Relaxed point defects in DyMo2Ga4 (I4/mmm)

Each is one defect in a periodic cell, named by the atoms that it adds and removes. Nearby atoms may have rearranged, and its site needn't be the most stable one. Unless it was free, the lattice is the bulk crystal's, which may come from another functional.

One interstitial H atom (Dy2Ga8HMo4, net moment 0.8 μB), relaxed in r2SCAN with the lattice free:
15
Lattice="0 0 5.3949 0 -6.6175 0 6.6482 0 0" pbc="T T T"
Mo 6.604 -3.394 1.343
Mo 3.28 -0.1 1.317
H 3.28 -5.481 2.696
Ga 1.193 -5.424 2.696
Ga 5.368 -5.424 2.696
Dy 3.28 -3.34 2.696
Ga 1.236 -1.363 2.696
Ga 5.325 -1.363 2.696
Mo 6.604 -3.394 4.049
Mo 3.28 -0.1 4.074
Ga 1.992 -4.669 5.393
Ga 4.569 -4.669 5.393
Ga 1.994 -2.126 5.393
Ga 4.566 -2.126 5.393
Dy 6.604 -0.088 5.393
